Relaxed structures: I41/amd Sn(100) on Pm-3m ThRh3(110)

4 cells of Sn(100) on 3 of ThRh3(110), with [010] along [1-10]; the film is strained by −0.8% and −3.6% in the plane and +1.4% along its normal. The learned potential PET-MAD placed the film on the substrate, for up to three pairs of terminations. DFT then relaxed up to 6 Å on each side of the interface, with the rest of the substrate held and the rest of the film rigid, and the same atoms of each slab alone.

The interface (Rh36Sn32Th12), relaxed in r2SCAN+rVV10:
80
Lattice="0 5.791 0 -12.2846 0 0 0 0 34.56" pbc="T T F"
Th -12.283 0 6.868
Th -8.188 0 6.868
Th -4.093 0 6.868
Rh -8.19 2.888 6.926
Rh -4.095 2.888 6.926
Rh 0 2.888 6.926
Rh -10.238 1.409 8.183
Rh -6.143 1.409 8.183
Rh -2.049 1.409 8.183
Rh -10.237 4.369 8.18
Rh -6.142 4.369 8.18
Rh -2.047 4.369 8.18
Rh -8.192 0 9.669
Rh -4.097 0 9.669
Rh -0.002 0 9.669
Th -8.194 2.895 9.673
Th -4.099 2.895 9.673
Th -0.004 2.895 9.673
Rh -10.238 1.446 11.136
Rh -6.144 1.446 11.136
Rh -2.049 1.446 11.136
Rh -10.238 4.338 11.136
Rh -6.143 4.338 11.136
Rh -2.048 4.338 11.136
Rh -4.098 2.893 12.498
Rh -0.004 2.893 12.54
Rh -8.182 2.893 12.554
Th -12.276 5.789 12.553
Th -8.196 5.789 12.556
Th -4.098 5.789 12.61
Rh -10.229 1.459 14.016
Rh -10.229 4.329 14.016
Rh -6.161 1.436 14.06
Rh -2.032 1.439 14.053
Rh -2.033 4.349 14.054
Rh -6.161 4.353 14.06
Th -4.098 2.895 15.276
Rh -0.058 0 15.435
Th -0.027 2.895 15.423
Rh -8.12 0 15.461
Rh -4.1 0 15.546
Th -8.151 2.895 15.457
Rh -10.25 1.364 16.774
Rh -10.25 4.427 16.774
Rh -6.067 1.393 17.034
Rh -2.109 1.401 16.995
Rh -6.067 4.4 17.034
Rh -2.11 4.392 16.996
Sn -12.098 0.001 18.081
Sn -8.404 0.001 18.103
Sn -4.069 2.898 18.408
Sn -10.187 2.896 18.878
Sn -7.201 2.897 18.92
Sn -0.925 2.897 18.856
Sn -2.663 0.002 19.137
Sn -5.541 0.002 19.203
Sn -9.185 0.005 21.233
Sn -12.239 0.005 21.298
Sn -3.755 2.9 21.427
Sn -9.861 2.901 21.796
Sn -6.773 2.902 21.825
Sn -0.688 2.901 21.798
Sn -6.273 0.006 21.981
Sn -3.058 0.006 21.976
Sn -11.358 0.005 24.771
Sn -8.287 0.005 24.771
Sn -5.216 0.005 24.771
Sn -2.145 0.005 24.771
Sn -10.539 2.898 24.769
Sn -7.468 2.898 24.769
Sn -4.397 2.898 24.769
Sn -1.326 2.898 24.769
Sn -12.052 0.008 27.703
Sn -8.981 0.008 27.703
Sn -5.91 0.008 27.703
Sn -2.838 0.008 27.703
Sn -9.867 2.904 27.704
Sn -6.796 2.904 27.704
Sn -3.725 2.904 27.704
Sn -0.653 2.904 27.704

The strained slab of I41/amd Sn(100) alone (Sn32), relaxed in r2SCAN+rVV10:
32
Lattice="0 5.791 0 -12.2846 0 0 0 0 22.4" pbc="T T F"
Sn -11.304 0.009 6.724
Sn -8.233 0.009 6.731
Sn -5.162 0.009 6.731
Sn -2.091 0.009 6.736
Sn -10.544 2.905 6.735
Sn -7.473 2.905 6.735
Sn -4.401 2.905 6.727
Sn -1.331 2.905 6.735
Sn -11.359 0.014 9.659
Sn -8.288 0.014 9.665
Sn -5.217 0.014 9.665
Sn -2.146 0.014 9.669
Sn -10.493 2.91 9.669
Sn -7.422 2.91 9.668
Sn -4.351 2.91 9.662
Sn -1.279 2.91 9.668
Sn -11.334 0.016 12.684
Sn -8.263 0.016 12.684
Sn -5.192 0.016 12.684
Sn -2.121 0.016 12.684
Sn -10.515 2.909 12.682
Sn -7.444 2.909 12.682
Sn -4.373 2.909 12.682
Sn -1.302 2.909 12.682
Sn -12.028 0.019 15.616
Sn -8.957 0.019 15.616
Sn -5.885 0.019 15.616
Sn -2.814 0.019 15.616
Sn -9.843 2.914 15.617
Sn -6.772 2.914 15.617
Sn -3.7 2.914 15.617
Sn -0.629 2.914 15.617

The interface (Rh36Sn32Th12), relaxed in r2SCAN+rVV10:
80
Lattice="0 5.791 0 -12.2846 0 0 0 0 35.84" pbc="T T F"
Rh -10.238 1.17 7.133
Rh -6.143 1.17 7.133
Rh -2.048 1.17 7.133
Th -12.281 3.034 8.032
Th -8.186 3.034 8.032
Th -4.091 3.034 8.032
Rh -8.192 0.074 8.268
Rh -4.097 0.074 8.268
Rh -0.002 0.074 8.268
Rh -10.238 4.336 9.544
Rh -6.143 4.336 9.544
Rh -2.048 4.336 9.544
Rh -10.238 1.533 9.696
Rh -6.143 1.533 9.696
Rh -2.048 1.533 9.696
Rh -8.192 2.902 11.021
Rh -4.097 2.902 11.021
Rh -0.002 2.902 11.021
Th -12.282 5.781 11.071
Th -8.188 5.781 11.071
Th -4.093 5.781 11.071
Rh -10.237 1.448 12.48
Rh -6.142 1.448 12.48
Rh -2.047 1.448 12.48
Rh -10.237 4.343 12.48
Rh -6.142 4.343 12.48
Rh -2.047 4.343 12.48
Rh -12.271 0.02 13.918
Rh -4.12 0.035 13.949
Th -12.263 2.92 13.932
Th -8.207 2.928 13.917
Th -4.103 2.919 13.892
Rh -8.168 0.037 13.967
Rh -2.058 1.455 15.325
Rh -10.248 1.437 15.391
Rh -6.097 4.398 15.382
Rh -2.076 4.378 15.355
Rh -6.12 1.569 15.518
Rh -10.245 4.393 15.451
Th -0.125 5.769 16.717
Th -8.012 0.05 16.816
Th -4.1 0.128 16.846
Rh -8.277 2.992 16.793
Rh -3.834 2.961 16.803
Rh -0.174 2.889 16.903
Rh -6.063 3.509 17.972
Sn -10.338 2.012 18.068
Rh -2.056 4.252 18.36
Rh -10.142 4.59 18.387
Sn -0.948 2.147 19.502
Sn -4.101 2.885 19.551
Sn -8.019 3.158 19.682
Sn -6.044 5.649 19.666
Sn -12.195 4.953 20.016
Sn -3.031 0.085 20.118
Sn -8.993 0.305 20.211
Sn -1.072 2.782 22.625
Sn -4.154 2.882 22.621
Sn -7.268 2.873 22.682
Sn -6.407 5.751 22.666
Sn -10.326 2.88 22.832
Sn -0.298 5.689 22.822
Sn -3.367 5.765 22.933
Sn -9.559 5.782 22.974
Sn -10.967 2.858 25.781
Sn -7.896 2.858 25.781
Sn -4.825 2.858 25.781
Sn -1.754 2.858 25.781
Sn -11.786 5.756 25.782
Sn -8.715 5.756 25.782
Sn -5.644 5.756 25.782
Sn -2.573 5.756 25.782
Sn -10.295 2.863 28.716
Sn -7.223 2.863 28.716
Sn -4.152 2.863 28.716
Sn -1.081 2.863 28.716
Sn -9.408 5.759 28.715
Sn -6.337 5.759 28.715
Sn -3.266 5.759 28.715
Sn -0.195 5.759 28.715
